Relaxed structures from a DFT study of Ru on Zn's site in ZnO (P63mc)

They can include metastable forms, forms that only their symmetry keeps from distorting, and reference structures, such as a clean host or a free molecule. Many lattices were held, and may come from another functional. Learned potentials proposed many of the starting structures, and made any amorphous part.

A supercell with the defect (70 O, 1 Ru and 69 Zn atoms, charge +3, net moment 1 μB), relaxed in HSE06:
140
Lattice="0 11.2078 -5.2115 8.0885 -8.4059 -5.2115 -8.0885 -8.4059 -5.2115" pbc="T T T"
O 0.013 -9.346 -13.636
O -0.005 -3.734 -13.627
Zn 0.008 -7.47 -13.077
Zn 1.618 -4.67 -13.063
Zn -1.633 -4.665 -12.99
Zn -3.217 -1.879 -13.042
Zn 0.01 -1.85 -12.974
Zn 3.225 -1.849 -12.974
O 0.012 -13.069 -11.057
O 0.023 -7.462 -11.114
O 3.213 -7.462 -11.114
O 1.618 -4.696 -11.107
O -3.238 -1.853 -11.06
O -1.63 0.926 -11.06
O 4.865 0.926 -11.06
O -1.607 -10.263 -11.034
O 1.618 -10.278 -11.032
O -3.222 -7.469 -11.041
O -1.613 -4.669 -11.034
O 0.011 -1.869 -11.002
O 3.225 -1.869 -11.002
O 1.618 0.913 -11.027
O -4.92 0.954 -10.933
Ru -6.472 1.925 -10.75
Zn -1.618 -12.119 -10.418
Zn 1.617 -12.126 -10.388
Zn 0.014 -9.317 -10.426
Zn -1.586 -6.542 -10.434
Zn 1.618 -6.541 -10.417
Zn 0.018 -3.755 -10.427
Zn 3.217 -3.755 -10.428
Zn -3.219 -3.735 -10.416
Zn -4.849 -1.079 -10.351
Zn -1.614 -0.939 -10.414
Zn 1.618 -0.935 -10.354
Zn 4.85 -0.939 -10.414
Zn -3.112 1.925 -10.361
Zn 0.008 1.861 -10.428
Zn 3.227 1.861 -10.428
Zn 6.346 1.926 -10.36
Zn -0.169 -14.825 -10.33
O -6.471 1.861 -8.746
O -1.609 -6.544 -8.455
O 1.618 -6.54 -8.454
O 4.844 -6.544 -8.455
O -6.471 -3.739 -8.458
O -1.628 4.67 -8.458
O 4.864 4.67 -8.458
O -1.606 -12.149 -8.439
O 1.618 -12.149 -8.421
O -3.237 -9.339 -8.43
O 0.007 -9.336 -8.448
O 3.228 -9.336 -8.448
O -4.841 -6.537 -8.443
O 0.004 -3.754 -8.447
O 3.232 -3.753 -8.447
O -3.236 -3.727 -8.442
O 6.471 -3.727 -8.442
O -4.867 -0.94 -8.425
O -1.638 -0.928 -8.438
O 4.874 -0.928 -8.438
O -3.241 1.878 -8.433
O -0.017 1.873 -8.443
O 3.253 1.873 -8.443
O 6.477 1.878 -8.433
O -4.848 4.673 -8.415
O 1.618 4.663 -8.449
O 1.618 -0.928 -8.326
Zn -4.778 -10.322 -7.886
Zn -0.053 -1.903 -7.858
Zn 3.289 -1.903 -7.858
Zn -4.86 0.936 -7.865
Zn -1.589 -10.279 -7.833
Zn 1.618 -10.274 -7.805
Zn 4.824 -10.279 -7.833
Zn -3.208 -7.463 -7.83
Zn 0.009 -7.474 -7.819
Zn 3.226 -7.474 -7.819
Zn -1.621 -4.678 -7.829
Zn 1.618 -4.684 -7.813
Zn 4.856 -4.679 -7.829
Zn -4.849 -4.645 -7.825
Zn -6.471 -1.891 -7.776
Zn -3.238 -1.871 -7.791
Zn 6.473 -1.871 -7.791
Zn -1.619 0.93 -7.802
Zn 4.855 0.93 -7.801
Zn 1.618 1 -7.846
Zn -3.22 3.741 -7.779
Zn -0.009 3.746 -7.829
Zn 3.244 3.746 -7.829
Zn -1.636 6.526 -7.83
Zn 1.618 6.514 -7.833
O -3.246 -7.479 -5.845
O -0.002 -7.485 -5.841
O 3.237 -7.485 -5.841
O 6.482 -7.479 -5.845
O -4.866 -4.663 -5.845
O -1.635 -4.67 -5.843
O 1.618 -4.679 -5.832
O 4.87 -4.67 -5.843
O -3.246 -1.857 -5.823
O -0.022 -1.879 -5.818
O 3.258 -1.879 -5.818
O -1.631 0.937 -5.829
O 1.618 0.964 -5.794
O -3.24 3.737 -5.823
O -0.011 3.754 -5.847
O 3.247 3.754 -5.847
O 1.618 6.546 -5.849
O -1.615 6.553 -5.849
O -6.469 -7.52 -5.659
Zn 1.618 -0.935 -5.706
O 0.068 9.358 -5.719
Zn 1.618 -6.555 -5.218
Zn -1.588 -6.529 -5.221
Zn 4.823 -6.529 -5.221
Zn -0.005 -3.769 -5.228
Zn 3.241 -3.769 -5.228
Zn -3.235 -3.713 -5.206
Zn -4.867 -0.911 -5.214
Zn -1.644 -0.92 -5.213
Zn 4.879 -0.92 -5.212
Zn -3.267 1.864 -5.222
Zn -0.044 1.901 -5.236
Zn 3.279 1.901 -5.235
Zn 1.618 4.645 -5.223
Zn -1.635 4.671 -5.205
Zn -4.683 -6.419 -5.119
Zn -0.004 7.325 -5.139
O -3.247 -3.743 -3.228
O 0.004 -3.738 -3.23
O 3.232 -3.738 -3.23
O -1.616 -0.933 -3.219
O -0.012 1.869 -3.231
Zn 1.617 1.001 -2.813
Zn -0.075 -1.916 -2.676
Zn -1.645 0.943 -2.619
Zn -0.004 3.76 -2.613
O 1.617 -0.912 -2.405
